Relaxed point defects in Ho2Pt2O7 (Fd-3m)

Each is one defect in a periodic cell, named by the atoms that it adds and removes. Nearby atoms may have rearranged, and its site needn't be the most stable one. Unless it was free, the lattice is the bulk crystal's, which may come from another functional.

Pt in place of one O atom (Ho16O55Pt17, charge -2), loosely relaxed in r2SCAN:
88
Lattice="0 10.1445 0 -10.1445 0 0 0 0 10.1445" pbc="T T T"
Ho -5.08 5.032 0.028
Pt -0.01 5.038 0.009
Ho -10.122 10.084 0.019
Pt -2.532 2.482 0.053
O -1.289 3.789 0.947
O -6.502 8.945 0.866
O -3.959 8.974 1.012
O -8.9 8.498 1.244
O -8.741 1.254 1.281
O -1.305 1.277 1.257
O -3.799 3.499 1.347
O -8.923 4.142 1.306
O -0.909 6.238 1.292
O -3.806 6.298 1.251
O -6.682 6.359 1.263
O -1.339 8.61 1.362
O -6.44 3.772 1.515
Pt -4.542 0.518 2.02
Pt -7.618 5.084 2.528
Ho -5.034 7.646 2.503
Pt -0.013 7.559 2.485
Ho -10.123 2.516 2.595
Ho -2.531 5.087 2.55
Ho -7.628 10.088 2.592
Pt -1.887 10.061 2.618
Pt -5.167 2.719 2.659
O -8.85 6.372 3.497
O -3.961 1.525 3.708
O -6.504 1.67 3.733
O -8.542 3.842 3.833
O -1.236 3.834 3.806
O -6.316 6.008 3.766
O -1.243 6.652 3.817
O -6.329 8.834 3.846
O -9.251 8.905 3.775
O -3.179 8.924 3.754
O -4 4.061 3.926
O -1.34 1.172 4.068
O -8.901 1.291 4.181
O -3.868 6.487 4.157
Ho -5.034 0.031 5.034
Pt -0.014 0.051 5.12
Pt -7.633 2.564 5.091
Ho -2.6 2.662 5.126
Ho -0.009 5.081 5.08
Pt -5.073 5.166 5.117
Ho -7.631 7.609 5.071
Pt -2.505 7.614 5.065
O -6.323 3.811 5.997
O -1.243 8.863 6.027
O -3.867 8.522 6.192
O -6.684 1.271 6.319
O -8.905 6.337 6.342
O -6.164 6.349 6.329
O -8.852 9.182 6.308
O -0.911 1.245 6.439
O -3.807 1.283 6.383
O -8.881 3.482 6.397
O -3.883 4.192 6.443
O -1.632 6.298 6.382
O -1.258 3.8 6.712
O -6.317 8.912 6.671
Pt -5.073 7.561 7.512
Pt -7.619 0.008 7.595
Ho -5.082 2.507 7.646
Pt -0.011 2.527 7.643
Pt -2.541 5.03 7.649
Ho -7.608 5.086 7.592
Ho -0.009 7.599 7.598
Ho -2.531 10.129 7.591
O -8.924 1.229 8.538
O -3.884 6.235 8.488
O -4.001 8.753 8.617
O -8.541 8.847 8.838
O -1.236 8.874 8.844
O -6.44 1.02 8.907
O -1.291 1.587 8.89
O -3.479 3.743 8.935
O -9.217 3.779 8.901
O -6.355 3.817 8.862
O -1.259 5.967 8.882
O -6.323 6.682 8.867
O -3.8 1.188 9.181
O -8.88 6.283 9.196
Ho -2.601 7.555 10.017
Pt -5.167 10.02 9.958
Ho -7.697 2.592 10.087
Pt -7.632 7.586 10.117

Pt in place of one O atom (Ho16O55Pt17, charge +3, atomic moments summing to 1 μB), loosely relaxed in r2SCAN:
88
Lattice="0 10.1445 0 -10.1445 0 0 0 0 10.1445" pbc="T T T"
Pt -5.097 0.022 0
Pt -10.123 5.047 0.001
Ho -5.056 5.089 0.021
O -1.201 3.726 0.93
O -6.418 8.944 0.929
O -1.61 1.063 1.174
O -6.027 1.34 1.241
O -8.806 4.116 1.242
O -9.079 8.537 1.182
O -3.764 3.456 1.269
O -0.928 6.223 1.314
O -3.814 6.331 1.277
O -6.689 6.381 1.27
O -3.922 9.217 1.316
O -6.307 3.837 1.616
O -1.56 8.583 1.732
Pt -9.995 0.14 2.091
Pt -5.046 2.571 2.54
Pt -7.574 5.097 2.54
Ho -7.332 0.089 2.616
Ho -10.059 2.807 2.615
Ho -2.571 5.073 2.55
Pt -0.063 7.505 2.553
Ho -5.07 7.573 2.552
Pt -2.636 10.082 2.551
O -3.779 1.305 3.464
O -8.84 6.362 3.464
O -1.204 0.891 3.71
O -9.255 8.931 3.719
O -6.293 1.656 3.837
O -8.49 3.848 3.836
O -4.135 3.812 3.822
O -1.257 3.824 3.83
O -6.335 6.01 3.823
O -6.319 8.887 3.831
O -1.267 6.621 3.857
O -3.522 8.879 3.857
O -3.8 6.345 4.143
O -8.83 1.308 4.207
Pt -10.127 0.016 5.1
Ho -5.048 0.012 5.118
Pt -7.569 2.574 5.113
Ho -2.549 2.576 5.092
Ho -10.133 5.095 5.118
Pt -5.058 5.087 5.085
Ho -7.57 7.596 5.092
Pt -2.541 7.604 5.081
O -6.306 3.84 6.043
O -1.265 8.881 5.995
O -3.792 1.293 6.334
O -0.909 1.281 6.33
O -3.776 4.161 6.339
O -8.853 6.353 6.334
O -5.984 6.368 6.34
O -8.867 9.236 6.334
O -6.645 1.301 6.352
O -8.844 3.5 6.351
O -1.616 6.34 6.354
O -3.805 8.528 6.354
O -1.253 3.826 6.681
O -6.32 8.892 6.681
Pt -7.565 0.015 7.581
Pt -10.129 2.58 7.58
Ho -5.034 2.564 7.599
Ho -7.582 5.111 7.598
Pt -2.527 5.069 7.628
Ho -0.025 7.54 7.573
Pt -5.077 7.618 7.628
Ho -2.605 10.121 7.573
O -8.798 1.348 8.505
O -3.832 6.314 8.537
O -1.288 1.635 8.794
O -1.318 8.828 8.803
O -8.511 8.859 8.797
O -6.323 0.951 8.856
O -9.194 3.821 8.857
O -6.33 3.816 8.885
O -3.44 3.799 8.905
O -1.267 5.982 8.913
O -6.347 6.706 8.906
O -4.162 8.879 8.912
O -3.8 1.264 9.218
O -8.881 6.346 9.218
Ho -10.131 0.018 9.655
Pt -2.509 2.513 10.135
Ho -7.525 2.62 10.059
Pt -7.631 7.637 10.135
Ho -2.575 7.57 10.12

Pt in place of one O atom (Ho16O55Pt17, charge -1, atomic moments summing to 0.9 μB), loosely relaxed in r2SCAN:
88
Lattice="0 10.1445 0 -10.1445 0 0 0 0 10.1445" pbc="T T T"
Pt -2.528 2.486 0.049
Ho -5.085 5.04 0.02
Pt -0.009 5.041 0.003
O -1.286 3.787 0.944
O -6.498 8.963 0.888
O -3.958 8.969 0.997
O -8.913 8.501 1.242
O -8.752 1.257 1.277
O -1.311 1.26 1.274
O -3.801 3.494 1.337
O -8.918 4.147 1.299
O -0.914 6.238 1.29
O -3.808 6.301 1.252
O -6.685 6.362 1.264
O -1.351 8.609 1.37
O -6.433 3.77 1.513
Pt -4.333 0.498 2.038
Pt -7.614 5.082 2.527
Ho -2.537 5.084 2.549
Ho -5.047 7.622 2.51
Pt -0.02 7.555 2.487
Ho -10.118 2.542 2.582
Pt -5.166 2.688 2.627
Ho -7.664 10.082 2.597
Pt -1.88 10.028 2.65
O -8.851 6.372 3.484
O -3.958 1.539 3.711
O -6.499 1.648 3.715
O -8.542 3.841 3.827
O -1.247 3.834 3.809
O -6.321 6.01 3.769
O -1.245 6.646 3.819
O -6.326 8.847 3.832
O -9.267 8.908 3.772
O -3.19 8.905 3.774
O -4.052 4.037 3.897
O -1.352 1.164 4.07
O -8.914 1.293 4.177
O -3.858 6.466 4.161
Ho -5.047 0.024 5.058
Pt -0.02 0.048 5.125
Pt -7.63 2.558 5.079
Ho -2.596 2.671 5.141
Ho -0.005 5.08 5.08
Pt -5.082 5.157 5.111
Ho -7.624 7.608 5.072
Pt -2.501 7.603 5.076
O -6.33 3.809 5.99
O -1.245 8.86 6.033
O -3.858 8.517 6.213
O -6.685 1.27 6.317
O -8.901 6.343 6.337
O -6.149 6.349 6.33
O -8.852 9.196 6.307
O -0.915 1.245 6.441
O -3.809 1.283 6.378
O -8.876 3.474 6.385
O -3.88 4.191 6.433
O -1.63 6.297 6.382
O -1.256 3.803 6.712
O -6.321 8.91 6.67
Pt -5.082 7.567 7.522
Pt -7.614 0.008 7.597
Ho -5.085 2.515 7.639
Pt -0.009 2.53 7.638
Pt -2.539 5.032 7.647
Ho -7.608 5.089 7.589
Ho -0.005 7.599 7.599
Ho -2.537 10.131 7.595
O -8.919 1.235 8.533
O -3.88 6.246 8.488
O -4.052 8.782 8.643
O -8.542 8.852 8.839
O -1.248 8.87 8.845
O -6.433 1.022 8.909
O -1.286 1.591 8.892
O -3.472 3.744 8.935
O -9.217 3.79 8.889
O -6.356 3.82 8.859
O -1.257 5.968 8.877
O -6.329 6.689 8.87
O -3.801 1.198 9.186
O -8.876 6.294 9.205
Ho -2.597 7.539 10.008
Pt -5.166 10.053 9.993
Ho -7.706 2.599 10.08
Pt -7.629 7.599 10.121
Ho -10.118 10.096 10.138

One O vacancy (Ho32O111Pt32, charge +2), loosely relaxed in r2SCAN:
175
Lattice="-10.1445 0 10.1445 0 10.1445 10.1445 -10.1445 10.1445 0" pbc="T T T"
O -1.509 1.268 1.269
O -3.79 3.458 1.272
O -6.684 6.355 1.272
O -8.877 8.633 1.268
Pt -5.068 2.535 2.535
Pt -7.61 5.077 2.535
Ho -2.562 5.097 2.534
Pt -10.14 7.627 2.531
Pt -12.662 10.149 2.532
Ho -0.099 2.634 2.636
Ho -7.511 10.047 2.634
O -3.79 1.272 3.46
O -8.873 6.355 3.46
O -4.143 3.806 3.806
O -1.281 3.817 3.817
O -6.339 6.004 3.806
O -9.204 8.882 3.798
O -6.329 8.865 3.816
O -11.409 11.087 3.801
O -8.878 11.414 4.046
O -3.804 6.34 4.143
Pt -7.61 2.535 5.077
Ho -2.562 2.534 5.098
Pt -5.074 5.071 5.071
Pt -12.675 7.614 5.067
Ho -7.611 7.583 5.098
Pt -10.14 10.149 5.054
Ho -5.047 10.147 5.098
Ho -10.143 15.242 5.098
O -6.339 3.806 6.002
O -11.401 8.888 5.994
O -3.804 4.142 6.34
O -11.757 6.34 6.341
O -8.885 6.34 6.34
O -6.001 6.341 6.34
O -1.607 6.34 6.34
O -13.949 8.531 6.341
O -3.805 8.536 6.34
O -8.872 9.219 6.326
O -13.949 11.404 6.341
O -11.068 11.417 6.326
O -6.684 11.408 6.326
O -8.881 13.603 6.327
O -6.684 1.272 6.355
O -8.873 3.459 6.355
O -6.339 8.874 6.678
O -11.414 13.95 6.679
Pt -10.139 2.531 7.628
Ho -5.047 2.534 7.583
Pt -12.675 5.066 7.615
Ho -7.611 5.098 7.583
Pt -15.223 7.614 7.615
Ho -10.144 7.614 7.615
Pt -5.074 7.61 7.61
Ho 0.002 7.583 7.582
Pt -17.758 10.149 7.627
Ho -12.675 10.145 7.615
Pt -7.609 10.146 7.603
Ho -2.562 10.146 7.582
Pt -10.144 12.679 7.604
Ho -5.078 12.681 7.615
Pt -12.679 15.215 7.61
Ho -7.609 15.21 7.615
O -13.948 6.341 8.532
O -3.804 6.34 8.538
O -8.876 11.413 8.533
O -8.876 1.267 8.635
O -9.203 3.797 8.883
O -6.328 3.817 8.864
O -11.401 5.994 8.889
O -6.339 6.68 8.875
O -14.296 8.888 8.888
O -11.413 8.876 8.876
O -8.533 8.872 8.873
O -4.143 8.874 8.875
O -1.281 8.865 8.864
O -16.49 11.088 8.881
O -6.337 11.07 8.873
O -11.417 11.758 8.873
O -6.34 13.95 8.876
O -13.611 13.95 8.875
O -9.22 13.952 8.873
O -11.415 16.148 8.875
O -8.872 6.325 9.221
O -13.963 11.417 9.221
O -3.79 11.408 9.221
O -8.881 16.499 9.221
Ho -7.51 2.635 10.046
Ho -0.098 10.046 10.046
Pt -12.661 2.531 10.15
Pt -10.139 5.053 10.15
Ho -5.047 5.098 10.146
Pt -17.758 7.627 10.149
Ho -12.674 7.615 10.145
Pt -7.61 7.603 10.146
Pt -15.236 10.15 10.149
Ho -10.143 10.146 10.146
Pt -5.067 10.145 10.146
Pt -12.686 12.68 10.146
Ho -7.61 12.679 10.146
Pt -10.144 15.222 10.146
Ho -5.079 15.21 10.145
Ho -12.706 17.727 10.147
O -11.405 3.797 11.086
O -16.493 8.884 11.085
O -6.336 8.872 11.069
O -11.417 13.953 11.069
O -8.877 4.043 11.414
O -13.949 6.34 11.405
O -11.068 6.326 11.417
O -6.684 6.325 11.408
O -8.877 8.531 11.413
O -13.964 9.219 11.416
O -3.79 9.219 11.408
O -16.243 11.413 11.412
O -11.756 11.412 11.413
O -8.877 11.412 11.413
O -5.996 11.413 11.412
O -13.963 13.603 11.409
O -8.876 14.291 11.413
O -13.949 16.484 11.421
O -11.069 16.499 11.409
O -16.491 13.943 11.739
O -11.407 19.026 11.739
O -11.417 8.872 11.756
O -6.337 13.953 11.756
Ho -15.192 7.583 12.678
Pt -10.144 7.603 12.679
Ho -5.079 7.615 12.681
Pt -12.686 10.146 12.68
Ho -7.61 10.146 12.679
Pt -15.236 12.676 12.676
Ho -10.143 12.679 12.679
Pt -17.758 15.198 12.676
Ho -12.675 15.21 12.681
O -8.88 6.326 13.605
O -13.963 11.409 13.605
O -6.34 8.876 13.949
O -16.491 11.741 13.943
O -18.695 13.945 13.945
O -14.296 13.937 13.938
O -11.413 13.95 13.95
O -16.497 16.139 13.937
O -11.402 16.833 13.938
O -13.602 19.032 13.938
O -11.414 6.68 13.95
O -13.611 8.875 13.95
O -9.221 8.872 13.953
O -11.417 11.07 13.953
O -6.337 11.758 13.952
O -8.533 13.953 13.953
O -8.877 11.413 14.293
O -13.949 16.485 14.293
Pt -12.679 7.61 15.215
Ho -7.609 7.615 15.21
Pt -10.144 10.146 15.221
Ho -5.079 10.145 15.21
Pt -17.758 12.676 15.198
Ho -12.675 12.681 15.211
Pt -15.223 15.211 15.211
Ho -10.145 15.21 15.211
O -11.414 8.875 16.146
O -16.496 13.937 16.138
O -8.88 9.219 16.499
O -13.949 11.42 16.485
O -11.069 11.409 16.499
O -13.948 14.291 16.485
O -19.013 16.484 16.485
O -16.14 16.485 16.485
O -11.401 13.937 16.832
O -16.496 19.032 16.831
O -11.406 11.74 19.027
O -13.602 13.937 19.033
O -16.496 16.833 19.032
O -18.695 19.026 19.025

One Ho vacancy (Ho31O112Pt32, charge -3), loosely relaxed in r2SCAN:
175
Lattice="-10.1445 0 10.1445 0 10.1445 10.1445 -10.1445 10.1445 0" pbc="T T T"
Pt -2.555 2.556 0
Ho -5.072 5.073 0
Pt -7.589 7.589 0
O -3.819 3.48 1.285
O -6.662 6.325 1.285
O -1.706 1.365 1.365
O -8.78 8.436 1.364
Ho -0.049 2.447 2.446
Ho -7.699 10.094 2.445
Pt -5.078 2.546 2.546
Pt -7.598 5.067 2.546
Ho -2.528 5.065 2.541
Ho -5.08 7.616 2.541
Pt -2.555 0.001 2.555
Pt -10.144 7.589 2.555
O -3.819 1.286 3.481
O -8.858 6.326 3.481
O -4.143 3.811 3.811
O -1.27 3.808 3.807
O -6.333 6.003 3.811
O -9.234 8.853 3.84
O -6.338 8.875 3.806
O -11.437 11.057 3.841
O -3.798 6.347 4.156
O -8.893 11.396 4.157
Ho -5.072 0 5.072
Pt -7.598 2.546 5.066
Ho -2.529 2.542 5.064
Ho -10.144 5.073 5.072
Pt -5.063 5.081 5.081
Ho 0 5.073 5.072
Ho -7.603 7.616 5.064
Pt -10.153 10.136 5.086
Ho -5.072 10.145 5.072
Pt -7.618 12.671 5.059
O -6.334 3.812 6.001
O -11.423 8.867 6.011
O -6.662 1.286 6.325
O -8.859 3.48 6.326
O -3.798 4.154 6.346
O -11.743 6.344 6.344
O -8.874 6.343 6.343
O -5.988 6.347 6.346
O -1.6 6.342 6.342
O -13.945 8.543 6.344
O -3.801 8.542 6.343
O -13.946 11.415 6.343
O -6.685 11.409 6.339
O -8.879 13.602 6.339
O -8.877 9.21 6.351
O -11.078 11.412 6.351
O -6.339 8.88 6.686
O -11.409 13.949 6.686
Pt -7.589 0 7.589
Ho -5.08 2.541 7.615
Pt -10.144 2.556 7.589
Ho -7.603 5.065 7.616
Ho -10.145 7.605 7.604
Pt -5.058 7.619 7.618
Ho -12.684 10.143 7.604
Pt -7.609 10.145 7.609
Pt -10.144 12.68 7.609
Pt -12.67 15.23 7.618
O -8.78 1.365 8.437
O -13.944 6.345 8.544
O -3.8 6.344 8.544
O -8.881 11.408 8.538
O -1.358 8.787 8.786
O -9.234 3.84 8.853
O -6.337 3.807 8.874
O -11.423 6.014 8.866
O -6.339 6.688 8.879
O -14.277 8.866 8.866
O -11.41 8.879 8.878
O -8.538 8.882 8.881
O -4.156 8.894 8.893
O -16.448 11.057 8.852
O -6.351 11.08 8.877
O -11.407 11.753 8.881
O -13.603 13.95 8.88
O -9.211 13.938 8.877
O -6.343 13.947 8.874
O -11.396 16.134 8.893
O -8.877 6.351 9.211
O -13.937 11.411 9.211
O -3.84 11.438 9.234
O -8.852 16.448 9.233
Ho -7.698 2.446 10.094
Pt -10.153 5.087 10.135
Ho -5.072 5.073 10.144
Ho -12.684 7.605 10.143
Pt -7.609 7.61 10.144
Pt -15.202 10.136 10.135
Ho -10.144 10.145 10.144
Pt -12.679 12.679 10.144
Ho -7.604 12.685 10.146
Pt -5.086 10.154 10.153
Pt -10.135 15.203 10.153
Ho -12.59 17.844 10.194
O -11.436 3.841 11.055
O -16.448 8.852 11.054
O -6.351 8.878 11.078
O -11.411 13.938 11.078
O -8.893 4.156 11.396
O -13.945 6.343 11.415
O -6.685 6.34 11.409
O -11.078 6.352 11.411
O -8.881 8.537 11.408
O -13.937 9.209 11.411
O -3.84 9.233 11.436
O -16.132 11.396 11.395
O -11.75 11.408 11.408
O -8.878 11.411 11.411
O -6.011 11.424 11.423
O -13.949 13.601 11.409
O -8.865 14.276 11.423
O -11.055 16.449 11.436
O -13.951 16.482 11.415
O -18.93 11.503 11.502
O -16.488 13.945 11.745
O -6.344 13.945 11.744
O -11.408 8.881 11.75
O -11.509 18.924 11.852
Pt -7.618 5.059 12.67
Pt -10.144 7.61 12.679
Pt -12.679 10.145 12.679
Ho -7.604 10.146 12.684
Pt -15.23 12.671 12.67
Ho -10.143 12.685 12.684
Ho -12.685 15.225 12.673
Ho -15.208 17.748 12.673
O -8.879 6.34 13.602
O -13.949 11.41 13.602
O -11.409 6.688 13.949
O -13.603 8.88 13.949
O -9.21 8.878 13.937
O -6.343 8.875 13.946
O -11.412 11.08 13.938
O -16.488 11.747 13.945
O -6.343 11.747 13.945
O -18.688 13.947 13.947
O -14.3 13.943 13.942
O -11.415 13.947 13.946
O -8.545 13.945 13.945
O -16.491 16.136 13.943
O -11.429 16.81 13.963
O -13.626 19.004 13.963
O -8.866 11.423 14.277
O -13.955 16.478 14.288
Pt -12.67 7.618 15.23
Pt -10.136 10.153 15.202
Ho -12.685 12.673 15.224
Pt -15.225 15.208 15.208
Ho -17.76 17.748 15.224
Pt -12.69 17.743 15.222
O -11.395 8.893 16.132
O -16.491 13.943 16.133
O -8.852 9.232 16.448
O -11.054 11.437 16.449
O -13.951 11.415 16.482
O -13.955 14.287 16.477
O -19.018 16.482 16.482
O -16.145 16.478 16.478
O -11.43 13.964 16.807
O -16.47 19.003 16.807
Ho -15.209 12.674 17.748
Ho -17.76 15.225 17.748
Pt -12.69 15.223 17.743
Pt -15.21 17.743 17.743
Ho -12.59 10.195 17.843
Ho -20.24 17.843 17.843
O -11.508 11.854 18.925
O -18.582 18.925 18.924
O -13.626 13.964 19.003
O -16.47 16.81 19.004

Ho in place of one Pt atom (Ho33O112Pt31, charge -1), loosely relaxed in r2SCAN:
176
Lattice="-10.1445 0 10.1445 0 10.1445 10.1445 -10.1445 10.1445 0" pbc="T T T"
Pt -2.53 2.533 0.009
Ho -5.069 5.076 0.007
Pt -7.611 7.614 0.009
O -1.594 1.264 1.265
O -3.799 3.458 1.279
O -6.684 6.346 1.28
O -8.88 8.548 1.265
Pt -2.53 0.009 2.534
Pt -5.073 2.538 2.538
Pt -7.607 5.071 2.538
Ho -2.537 5.071 2.534
Pt -10.135 7.614 2.534
Ho -5.073 7.608 2.534
O -3.798 1.279 3.46
O -8.865 6.346 3.461
O -4.147 3.805 3.805
O -1.277 3.798 3.798
O -6.34 5.999 3.806
O -9.215 8.873 3.809
O -6.346 8.868 3.798
O -11.416 11.076 3.809
O -3.806 6.337 4.146
O -8.887 11.401 4.113
Ho -5.069 0.007 5.076
Pt -7.607 2.538 5.072
Ho -2.536 2.534 5.071
Ho -10.138 5.075 5.076
Pt -5.073 5.071 5.072
Ho -0.009 5.066 5.067
Pt -12.653 7.636 5.053
Ho -7.61 7.608 5.071
Pt -2.539 7.605 5.072
Pt -10.146 10.143 5.071
Ho -5.078 10.135 5.067
Pt -7.636 12.652 5.088
O -6.339 3.805 5.997
O -11.404 8.885 6.031
O -6.684 1.279 6.346
O -8.865 3.458 6.346
O -3.806 4.143 6.338
O -11.75 6.328 6.328
O -8.87 6.343 6.344
O -5.999 6.338 6.338
O -1.613 6.339 6.34
O -13.961 8.537 6.328
O -3.805 8.529 6.34
O -8.875 9.211 6.334
O -13.945 11.418 6.344
O -11.076 11.414 6.334
O -6.699 11.363 6.321
O -8.925 13.588 6.321
O -6.348 8.863 6.683
O -11.425 13.941 6.682
Pt -7.611 0.009 7.614
Pt -10.135 2.533 7.615
Ho -5.073 2.534 7.608
Pt -12.652 5.053 7.636
Ho -7.61 5.071 7.608
Pt -2.539 5.071 7.605
Pt -15.235 7.636 7.636
Ho -10.151 7.607 7.607
Pt -5.073 7.605 7.606
Ho 0.001 7.606 7.606
Ho -12.682 10.137 7.607
Pt -7.615 10.133 7.61
Ho -2.538 10.145 7.606
Pt -10.156 12.673 7.61
O -13.961 6.328 8.539
O -3.805 6.34 8.531
O -8.877 11.412 8.532
O -8.88 1.265 8.551
O -9.214 3.808 8.874
O -6.346 3.798 8.867
O -11.404 6.031 8.886
O -6.347 6.684 8.864
O -14.258 8.885 8.886
O -11.411 8.878 8.878
O -8.553 8.878 8.878
O -4.147 8.874 8.875
O -1.27 8.875 8.875
O -16.481 11.076 8.874
O -6.348 11.068 8.877
O -11.411 11.738 8.878
O -13.607 13.941 8.864
O -9.223 13.941 8.877
O -6.333 13.956 8.902
O -11.414 16.143 8.875
O -8.875 6.334 9.214
O -13.955 11.413 9.213
O -3.799 11.411 9.222
O -8.878 16.49 9.222
Pt -10.146 5.071 10.143
Ho -5.078 5.066 10.135
Ho -12.682 7.606 10.137
Pt -7.615 7.609 10.133
Ho -2.538 7.606 10.146
Pt -15.218 10.143 10.144
Ho -10.145 10.144 10.144
Pt -5.073 10.143 10.144
Ho -0.001 10.143 10.143
Ho -17.754 12.68 10.15
Pt -12.679 12.673 10.133
Ho -7.608 12.681 10.142
Pt -10.145 15.215 10.144
O -11.416 3.808 11.074
O -16.481 8.873 11.075
O -6.347 8.876 11.066
O -11.412 13.941 11.066
O -8.887 4.112 11.402
O -13.945 6.343 11.419
O -11.075 6.334 11.414
O -6.699 6.32 11.364
O -8.877 8.53 11.412
O -13.954 9.211 11.413
O -3.799 9.219 11.411
O -19.024 11.408 11.409
O -16.176 11.402 11.402
O -11.757 11.411 11.412
O -8.876 11.412 11.413
O -5.999 11.413 11.413
O -13.968 13.588 11.364
O -8.876 14.288 11.413
O -13.958 16.474 11.384
O -11.067 16.49 11.411
O -11.411 8.877 11.736
O -16.475 13.958 11.748
O -6.341 13.947 11.757
O -11.413 19.02 11.755
Pt -7.636 5.088 12.653
Pt -10.156 7.609 12.674
Ho -17.754 10.149 12.68
Pt -12.679 10.133 12.674
Ho -7.608 10.141 12.681
Ho -20.284 12.68 12.68
Pt -15.201 12.653 12.653
Ho -10.147 12.681 12.681
Ho -12.691 15.214 12.687
Ho -15.218 17.742 12.687
O -8.925 6.321 13.59
O -13.968 11.364 13.59
O -11.425 6.684 13.941
O -13.607 8.863 13.941
O -9.223 8.876 13.942
O -11.413 11.067 13.942
O -6.341 11.758 13.948
O -14.176 13.865 13.865
O -8.533 13.948 13.948
O -16.569 16.257 13.865
O -6.333 8.902 13.956
O -16.475 11.749 13.958
O -18.686 13.958 13.958
O -11.387 13.956 13.955
O -11.364 16.843 13.967
O -13.592 19.069 13.968
O -13.864 16.569 14.17
O -8.876 11.412 14.291
Pt -10.145 10.143 15.216
Ho -12.691 12.687 15.215
Ho -15.212 15.221 15.222
Ho -17.746 17.742 15.215
O -11.414 8.875 16.142
O -16.568 13.865 16.256
O -8.877 9.219 16.49
O -13.958 11.383 16.476
O -11.067 11.411 16.49
O -19.05 16.474 16.476
O -13.863 14.169 16.57
O -16.264 16.569 16.57
O -11.364 13.967 16.842
O -16.466 19.069 16.842
Ho -15.218 12.687 17.743
Ho -17.746 15.214 17.743
O -11.413 11.757 19.02
O -18.678 19.02 19.02
O -13.592 13.968 19.07
O -16.466 16.843 19.069
